Relaxed structures: I-42m Zr3GeO8(101) on F-43m HoNiSb(110)

3 cells of Zr3GeO8(101) on 3 of HoNiSb(110), with [11-1] along [001]; the film is strained by −0.2% and −4.0% in the plane and +2.4% along its normal. The learned potential PET-MAD placed the film on the substrate, for up to three pairs of terminations. DFT then relaxed up to 6 Å on each side of the interface, with the rest of the substrate held and the rest of the film rigid, and the same atoms of each slab alone.

The interface (12 Ge, 30 Ho, 30 Ni, 96 O, 30 Sb and 36 Zr atoms), relaxed in r2SCAN+rVV10:
234
Lattice="0 6.2729 0 -13.3069 0 0 0 0 53.76" pbc="T T F"
Sb -11.089 0.062 6.845
Sb -6.654 0.062 6.845
Sb -2.218 0.062 6.845
Ho -11.092 3.187 6.901
Ho -6.656 3.187 6.901
Ho -2.221 3.187 6.901
Ni -8.875 1.501 7.096
Ni -4.439 1.501 7.096
Ni -0.004 1.501 7.096
Sb -8.873 3.149 9.141
Sb -4.438 3.149 9.141
Sb -0.002 3.149 9.141
Ni -11.089 4.68 9.159
Ni -6.654 4.68 9.159
Ni -2.218 4.68 9.159
Ho -8.871 6.272 9.165
Ho -4.435 6.272 9.165
Ho 0 6.272 9.165
Sb -11.089 0 11.4
Sb -6.653 0 11.4
Sb -2.218 0 11.4
Ni -8.871 1.568 11.4
Ni -4.436 1.568 11.4
Ni 0 1.568 11.4
Ho -11.089 3.136 11.4
Ho -6.653 3.136 11.4
Ho -2.218 3.136 11.4
Ho -8.871 0 13.617
Ho -4.436 0 13.617
Ho 0 0 13.617
Sb -8.871 3.136 13.617
Sb -4.436 3.136 13.617
Sb 0 3.136 13.617
Ni -11.089 4.705 13.617
Ni -6.653 4.705 13.617
Ni -2.218 4.705 13.617
Sb -11.089 0 15.835
Sb -6.653 0 15.835
Sb -2.218 0 15.835
Ni -8.871 1.568 15.835
Ni -4.436 1.568 15.835
Ni 0 1.568 15.835
Ho -11.089 3.136 15.835
Ho -6.653 3.136 15.835
Ho -2.218 3.136 15.835
Ho -8.871 0 18.053
Ho -4.436 0 18.053
Ho 0 0 18.053
Sb -8.871 3.136 18.053
Sb -4.436 3.136 18.053
Sb 0 3.136 18.053
Ni -11.089 4.705 18.053
Ni -6.653 4.705 18.053
Ni -2.218 4.705 18.053
Sb -11.089 0 20.271
Sb -6.653 0 20.271
Sb -2.218 0 20.271
Ni -8.871 1.568 20.271
Ni -4.436 1.568 20.271
Ni 0 1.568 20.271
Ho -11.089 3.136 20.271
Ho -6.653 3.136 20.271
Ho -2.218 3.136 20.271
Ho -0.041 6.222 22.41
Ho -8.82 0.029 22.499
Ho -4.427 0.023 22.529
Sb -13.275 3.106 22.5
Sb -4.449 3.147 22.51
Sb -8.882 3.156 22.509
Ni -11.069 4.678 22.473
Ni -6.641 4.711 22.475
Ni -2.24 4.69 22.493
Sb -11.137 0.118 24.453
Ni -0.001 1.494 24.565
Ni -8.865 1.554 24.684
Ho -2.209 3.099 24.693
Ho -6.722 3.264 24.749
Sb -2.164 6.224 24.744
Sb -6.609 0.145 24.78
Ni -4.424 1.584 24.77
Ho -10.989 3.247 24.888
Ni -9.907 0.212 26.564
Sb -13.274 2.759 26.795
Ni -6.527 4.812 26.781
Ho -13.023 5.884 26.785
Sb -4.447 3.258 26.917
Ni -2.071 4.44 26.956
Ho -4.126 0.102 27.16
Sb -8.94 4.391 27.319
Ho -7.568 1.075 27.84
O -5.797 0.11 28.795
O -3.12 1.028 28.835
O -12.393 5.62 28.773
O -7.439 2.733 29.149
O -1.699 4.379 29.18
Zr -10.495 0.039 29.25
O -10.543 2.031 29.326
Zr -1.57 2.373 29.253
Zr -6.031 4.217 29.282
O -8.506 0.623 29.983
O -13.099 2.977 30.227
O -4.272 5.05 30.22
Zr -9.147 3.027 30.275
Zr -4.511 0.978 30.355
Zr -0.25 5.165 30.397
O -1.119 0.736 30.693
O -10.095 4.82 30.7
O -5.425 2.765 30.777
O -2.886 2.556 30.943
O -7.32 4.6 30.93
O -11.79 0.388 31.05
Ge -7.801 6.219 31.444
Ge -12.248 2.036 31.456
Ge -3.415 4.161 31.472
O -6.273 0.639 31.951
O -1.896 4.87 32.022
O -8.281 2.453 32.118
O -10.764 2.76 32.062
O -3.823 0.447 32.187
O -12.755 4.598 32.22
Zr -1.913 0.932 32.616
Zr -6.404 3.01 32.591
Zr -10.853 5.1 32.618
O -8.943 0.022 32.774
O -0.035 2.101 32.857
O -4.475 4.216 32.877
O -11.215 0.589 33.638
O -2.368 2.69 33.595
O -6.814 4.792 33.576
Zr -9.589 1.922 33.762
Zr -0.721 3.999 33.791
Zr -5.153 6.101 33.778
O -5.306 1.963 33.959
O -9.716 4.057 33.968
O -0.868 6.143 33.989
O -3.31 0.539 34.729
O -7.746 2.63 34.729
O -12.181 4.72 34.729
Zr -12.679 0.794 35.017
Zr -3.808 2.885 35.017
Zr -8.244 4.976 35.017
O -9.15 0.497 35.411
O -0.279 2.588 35.411
O -4.714 4.679 35.411
O -6.525 0.182 35.523
O -10.961 2.273 35.523
O -2.09 4.364 35.523
Ge -6.976 1.803 36.088
Ge -11.411 3.894 36.088
Ge -2.54 5.985 36.088
O -1.055 0.461 36.664
O -5.49 2.552 36.664
O -9.926 4.643 36.664
O -11.904 0.206 36.803
O -3.032 2.297 36.803
O -7.468 4.388 36.803
Zr -10.008 0.744 37.267
Zr -1.137 2.835 37.267
Zr -5.573 4.926 37.267
O -8.075 1.919 37.472
O -12.511 4.01 37.472
O -3.64 6.101 37.472
O -5.966 0.432 38.215
O -10.402 2.523 38.215
O -1.531 4.614 38.215
Zr -4.325 1.747 38.415
Zr -8.761 3.838 38.415
Zr -13.196 5.929 38.415
O -0.023 1.791 38.599
O -4.458 3.882 38.599
O -8.894 5.973 38.599
O -11.353 0.399 39.353
O -2.482 2.49 39.353
O -6.917 4.581 39.353
Zr -7.416 0.655 39.641
Zr -11.851 2.746 39.641
Zr -2.98 4.837 39.641
O -3.886 0.358 40.035
O -8.322 2.449 40.035
O -12.758 4.54 40.035
O -1.262 0.043 40.148
O -5.697 2.134 40.148
O -10.133 4.225 40.148
Ge -1.712 1.663 40.712
Ge -6.147 3.754 40.712
Ge -10.583 5.845 40.712
O -9.098 0.322 41.289
O -0.227 2.413 41.289
O -4.662 4.504 41.289
O -6.64 0.067 41.427
O -11.075 2.158 41.427
O -2.204 4.249 41.427
Zr -4.713 0.587 41.876
Zr -9.149 2.678 41.876
Zr -0.278 4.769 41.876
O -2.934 1.827 41.959
O -7.37 3.918 41.959
O -11.805 6.009 41.959
O -0.788 0.259 42.923
O -5.223 2.35 42.923
O -9.659 4.441 42.923
Zr -12.395 1.554 43.006
Zr -3.524 3.645 43.006
Zr -7.96 5.736 43.006
O -8.116 1.582 43.261
O -12.552 3.673 43.261
O -3.68 5.764 43.261
O -6.191 0.134 44.188
O -10.627 2.225 44.188
O -1.755 4.315 44.188
Zr -2.155 0.214 44.458
O -3.013 2.079 44.461
Zr -6.59 2.305 44.458
O -7.449 4.17 44.461
Zr -11.026 4.396 44.458
O -11.884 6.261 44.461
O -0.246 1.88 44.99
O -4.682 3.971 44.99
O -9.117 6.062 44.99
Ge -9.829 1.355 45.54
Ge -0.958 3.446 45.54
Ge -5.393 5.537 45.54
O -3.969 0.206 45.997
O -8.405 2.297 45.997
O -12.84 4.388 45.997
Zr -12.757 0.195 46.203
Zr -3.886 2.286 46.203
Zr -8.322 4.377 46.203
O -5.836 2.09 46.306
O -10.272 4.181 46.306
O -1.401 6.272 46.306
O -10.993 1.069 46.822
O -2.121 3.16 46.822
O -6.557 5.251 46.822

The strained slab of I-42m Zr3GeO8(101) alone (12 Ge, 96 O and 36 Zr atoms), relaxed in r2SCAN+rVV10:
144
Lattice="0 6.2729 0 -13.3069 0 0 0 0 32" pbc="T T F"
O -3.338 1.439 6.974
O -7.774 3.531 6.974
O -12.21 5.621 6.974
O -6.046 0.053 7.383
O -10.482 2.144 7.382
O -1.611 4.235 7.383
Zr -10.549 0.202 7.638
Zr -1.677 2.293 7.638
Zr -6.113 4.384 7.638
O -8.568 0.828 8.364
Zr -4.582 0.915 8.444
O -13.003 2.919 8.364
Zr -9.018 3.006 8.443
O -4.132 5.01 8.364
Zr -0.147 5.097 8.444
O -1.097 0.666 8.861
O -5.532 2.757 8.861
O -9.968 4.848 8.861
O -11.674 0.485 9.293
O -2.803 2.576 9.292
O -7.238 4.667 9.293
Ge -7.76 0.047 9.702
Ge -12.196 2.138 9.702
Ge -3.325 4.229 9.702
O -6.253 0.712 10.278
O -10.688 2.803 10.278
O -1.817 4.894 10.278
O -3.793 0.417 10.354
O -8.229 2.509 10.354
O -12.664 4.599 10.354
Zr -1.897 0.912 10.827
Zr -6.332 3.003 10.827
Zr -10.768 5.094 10.827
O -8.88 0.025 11.051
O -0.009 2.115 11.051
O -4.444 4.207 11.051
O -11.161 0.599 11.841
O -2.29 2.69 11.841
O -6.725 4.781 11.841
Zr -9.525 1.931 11.994
Zr -0.654 4.022 11.994
Zr -5.09 6.113 11.994
O -5.226 1.975 12.197
O -9.662 4.066 12.197
O -0.791 6.157 12.197
O -3.239 0.549 12.945
O -7.675 2.64 12.945
O -12.11 4.731 12.945
Zr -12.608 0.804 13.232
Zr -3.737 2.895 13.232
Zr -8.173 4.986 13.232
O -9.079 0.508 13.627
O -0.208 2.599 13.627
O -4.643 4.689 13.627
O -6.454 0.193 13.739
O -10.89 2.284 13.739
O -2.019 4.375 13.739
Ge -6.905 1.813 14.304
Ge -11.34 3.904 14.304
Ge -2.469 5.995 14.304
O -0.984 0.472 14.88
O -5.42 2.563 14.88
O -9.855 4.654 14.88
O -11.833 0.217 15.019
O -2.961 2.308 15.019
O -7.397 4.399 15.019
Zr -9.937 0.755 15.483
Zr -1.066 2.846 15.483
Zr -5.502 4.936 15.483
O -8.004 1.929 15.688
O -12.44 4.02 15.688
O -3.569 6.111 15.688
O -5.895 0.442 16.431
O -10.331 2.533 16.431
O -1.46 4.624 16.431
Zr -4.254 1.757 16.63
Zr -8.69 3.848 16.63
Zr -13.125 5.939 16.63
O -13.258 1.802 16.814
O -4.387 3.893 16.814
O -8.823 5.984 16.814
O -11.282 0.41 17.569
O -2.411 2.501 17.569
O -6.846 4.592 17.569
Zr -7.345 0.665 17.857
Zr -11.78 2.756 17.857
Zr -2.909 4.847 17.857
O -3.815 0.368 18.251
O -8.251 2.459 18.251
O -12.687 4.55 18.251
O -1.19 0.053 18.364
O -5.626 2.145 18.364
O -10.062 4.235 18.364
Ge -1.641 1.674 18.928
Ge -6.076 3.765 18.928
Ge -10.512 5.856 18.928
O -9.027 0.333 19.505
O -0.156 2.424 19.505
O -4.591 4.515 19.505
O -6.569 0.078 19.643
O -11.005 2.169 19.643
O -2.133 4.26 19.643
Zr -4.642 0.598 20.092
Zr -9.078 2.688 20.092
Zr -0.207 4.779 20.092
O -2.863 1.837 20.175
O -7.299 3.928 20.175
O -11.734 6.019 20.175
O -0.717 0.269 21.139
O -5.152 2.36 21.139
O -9.588 4.451 21.139
Zr -12.324 1.565 21.221
Zr -3.453 3.656 21.221
Zr -7.889 5.747 21.221
O -8.045 1.593 21.477
O -12.481 3.684 21.477
O -3.61 5.775 21.477
O -6.12 0.144 22.404
O -10.556 2.235 22.404
O -1.684 4.326 22.404
Zr -2.084 0.225 22.674
O -2.942 2.09 22.677
Zr -6.519 2.316 22.674
O -7.378 4.181 22.677
Zr -10.955 4.407 22.674
O -11.813 6.272 22.677
O -0.175 1.891 23.206
O -4.611 3.982 23.206
O -9.046 6.073 23.206
Ge -9.758 1.366 23.756
Ge -0.887 3.457 23.756
Ge -5.322 5.548 23.756
O -3.898 0.216 24.213
O -8.334 2.307 24.213
O -12.769 4.398 24.213
Zr -12.686 0.206 24.419
Zr -3.815 2.297 24.419
Zr -8.251 4.388 24.419
O -1.329 0.01 24.522
O -5.765 2.101 24.522
O -10.201 4.192 24.522
O -10.922 1.079 25.038
O -2.05 3.17 25.038
O -6.486 5.261 25.038
